Relaxed surfaces of Sc3CuPd (P4/nmm)

Miller indices refer to the conventional cell with roughly a = 3.3 Å, c = 18.0 Å. A slab's termination, or an adsorbate's site, needn't be the most stable one. Unless it was free, the lattice is the bulk crystal's, which may come from another functional.

A (001) slab (2 Cu, 2 Pd and 6 Sc atoms, net moment 0.7 μB), relaxed in r2SCAN:
10
Lattice="3.2787 0 0 0 3.2787 0 0 0 30.2628" pbc="T T F"
Sc 0.82 0.82 7.508
Pd 2.459 2.459 8.954
Sc 0.82 0.82 10.744
Cu 2.459 2.459 12.364
Sc 0.82 0.82 13.948
Sc 2.459 2.459 16.315
Cu 0.82 0.82 17.899
Sc 2.459 2.459 19.519
Pd 0.82 0.82 21.309
Sc 2.459 2.459 22.755

A (001) slab (2 Cu, 2 Pd and 6 Sc atoms, net moment 1.1 μB), relaxed in r2SCAN:
10
Lattice="3.2787 0 0 0 3.2787 0 0 0 30.1447" pbc="T T F"
Sc 2.459 2.459 7.501
Cu 0.82 0.82 8.926
Sc 2.459 2.459 10.639
Pd 0.82 0.82 12.288
Sc 2.459 2.459 13.919
Sc 0.82 0.82 16.225
Pd 2.459 2.459 17.857
Sc 0.82 0.82 19.506
Cu 2.459 2.459 21.219
Sc 0.82 0.82 22.644

A (110) slab (10 Cu, 10 Pd and 30 Sc atoms, net moment 2.5 μB), relaxed in r2SCAN:
50
Lattice="4.6367 0 0 0 17.6509 0 0 0 24.1735" pbc="T T F"
Sc 2.318 4.412 7.41
Sc 2.318 7.596 7.429
Sc 0 10.054 7.429
Sc 0 13.239 7.41
Pd 0 6.043 7.604
Pd 2.318 11.608 7.604
Sc 2.318 1.226 7.659
Cu 0 2.782 7.728
Cu 2.318 14.869 7.728
Sc 0 16.425 7.659
Cu 2.318 2.919 9.692
Pd 2.318 6.083 9.713
Sc 0 7.724 9.718
Sc 2.318 9.927 9.718
Pd 0 11.568 9.713
Cu 0 14.732 9.692
Sc 0 1.186 9.85
Sc 0 4.442 9.781
Sc 2.318 13.208 9.781
Sc 2.318 16.465 9.85
Sc 2.318 1.263 12.087
Cu 0 2.878 12.087
Sc 2.318 4.457 12.087
Pd 0 6.106 12.087
Sc 2.318 7.703 12.087
Sc 0 9.948 12.087
Pd 2.318 11.544 12.087
Sc 0 13.194 12.087
Cu 2.318 14.773 12.087
Sc 0 16.388 12.087
Sc 0 1.186 14.324
Sc 2.318 16.465 14.324
Sc 0 4.442 14.392
Sc 2.318 13.208 14.392
Cu 2.318 2.919 14.482
Pd 2.318 6.083 14.461
Sc 0 7.724 14.456
Sc 2.318 9.927 14.456
Pd 0 11.568 14.461
Cu 0 14.732 14.482
Cu 0 2.782 16.446
Cu 2.318 14.869 16.446
Sc 2.318 1.226 16.514
Sc 0 16.425 16.514
Pd 0 6.043 16.57
Pd 2.318 11.608 16.57
Sc 2.318 7.596 16.744
Sc 0 10.054 16.744
Sc 2.318 4.412 16.764
Sc 0 13.239 16.764

A (105) slab (10 Cu, 10 Pd and 30 Sc atoms, net moment 0.4 μB), relaxed in r2SCAN:
50
Lattice="3.2787 0 0 0 24.0894 0 0 0 24.9458" pbc="T T F"
Sc 0.82 4.964 7.399
Sc 2.459 16.951 7.531
Sc 0.82 0.416 7.702
Sc 2.459 7.97 7.735
Sc 2.459 12.501 7.653
Pd 2.459 2.731 7.829
Cu 0.82 14.746 7.92
Sc 0.82 19.985 7.925
Pd 0.82 10.283 8.041
Cu 2.459 22.249 8.143
Cu 0.82 12.607 9.848
Sc 0.82 2.844 9.928
Pd 2.459 0.485 9.973
Pd 0.82 7.94 10.028
Sc 2.459 14.843 9.969
Sc 2.459 5.654 10.056
Cu 2.459 20.002 10.129
Sc 2.459 10.284 10.153
Sc 0.82 17.692 10.184
Sc 0.82 22.273 10.219
Sc 2.459 12.606 12.231
Sc 0.82 0.594 12.316
Pd 0.82 5.719 12.36
Sc 2.459 8.046 12.421
Cu 2.459 17.753 12.419
Cu 0.82 10.345 12.527
Sc 0.82 20.052 12.525
Sc 2.459 3.415 12.63
Pd 2.459 22.378 12.586
Sc 0.82 15.492 12.715
Sc 2.459 5.825 14.727
Cu 0.82 8.095 14.817
Sc 2.459 10.406 14.762
Sc 0.82 17.814 14.792
Pd 2.459 20.158 14.918
Sc 0.82 22.443 14.89
Sc 2.459 1.165 15.018
Pd 0.82 3.523 14.972
Sc 0.82 13.255 14.977
Cu 2.459 15.49 15.098
Cu 0.82 5.848 16.803
Pd 2.459 17.815 16.905
Sc 2.459 8.113 17.021
Cu 2.459 13.352 17.026
Pd 0.82 1.277 17.117
Sc 2.459 3.592 17.244
Sc 0.82 20.127 17.211
Sc 0.82 15.597 17.293
Sc 0.82 11.147 17.414
Sc 2.459 23.133 17.547

A (111) slab (10 Cu, 10 Pd and 30 Sc atoms, net moment 1.7 μB), relaxed in r2SCAN:
50
Lattice="4.6367 0 0 2.3184 17.8025 0 0 0 26.0952" pbc="T T F"
Sc 4.637 9.675 7.367
Pd 2.318 11.104 7.816
Sc 4.637 12.759 7.8
Cu 2.318 14.306 8.361
Sc 4.637 15.85 8.502
Sc 4.637 0.453 8.841
Sc 4.637 3.641 9.005
Cu 2.318 1.982 9.104
Pd 2.318 5.223 9.41
Sc 4.637 6.831 9.394
Sc 2.318 9.122 9.677
Pd 4.637 10.704 9.832
Sc 2.318 12.363 10.168
Cu 4.637 13.899 10.295
Sc 2.318 15.568 10.684
Sc 2.318 0.126 11.002
Cu 4.637 1.874 11.074
Sc 2.318 3.358 11.357
Pd 4.637 4.991 11.501
Sc 2.318 6.572 11.752
Sc 4.637 8.784 11.991
Pd 2.318 10.376 12.193
Sc 4.637 12.005 12.45
Cu 2.318 13.564 12.654
Sc 4.637 15.182 12.881
Sc 2.318 17.706 13.214
Cu 2.318 1.521 13.441
Sc 4.637 3.081 13.645
Pd 2.318 4.71 13.902
Sc 4.637 6.301 14.104
Sc 2.318 8.513 14.343
Pd 4.637 10.094 14.595
Sc 2.318 11.727 14.738
Cu 4.637 13.212 15.021
Sc 2.318 14.959 15.093
Sc 4.637 17.32 15.411
Cu 4.637 1.187 15.8
Sc 2.318 2.722 15.927
Pd 4.637 4.381 16.264
Sc 2.318 5.963 16.418
Sc 4.637 8.254 16.702
Pd 2.318 9.862 16.685
Cu 2.318 13.103 16.991
Sc 4.637 11.444 17.091
Sc 4.637 14.633 17.254
Sc 2.318 17.038 17.593
Cu 2.318 0.779 17.735
Sc 4.637 2.327 18.295
Pd 2.318 3.981 18.279
Sc 4.637 5.41 18.728
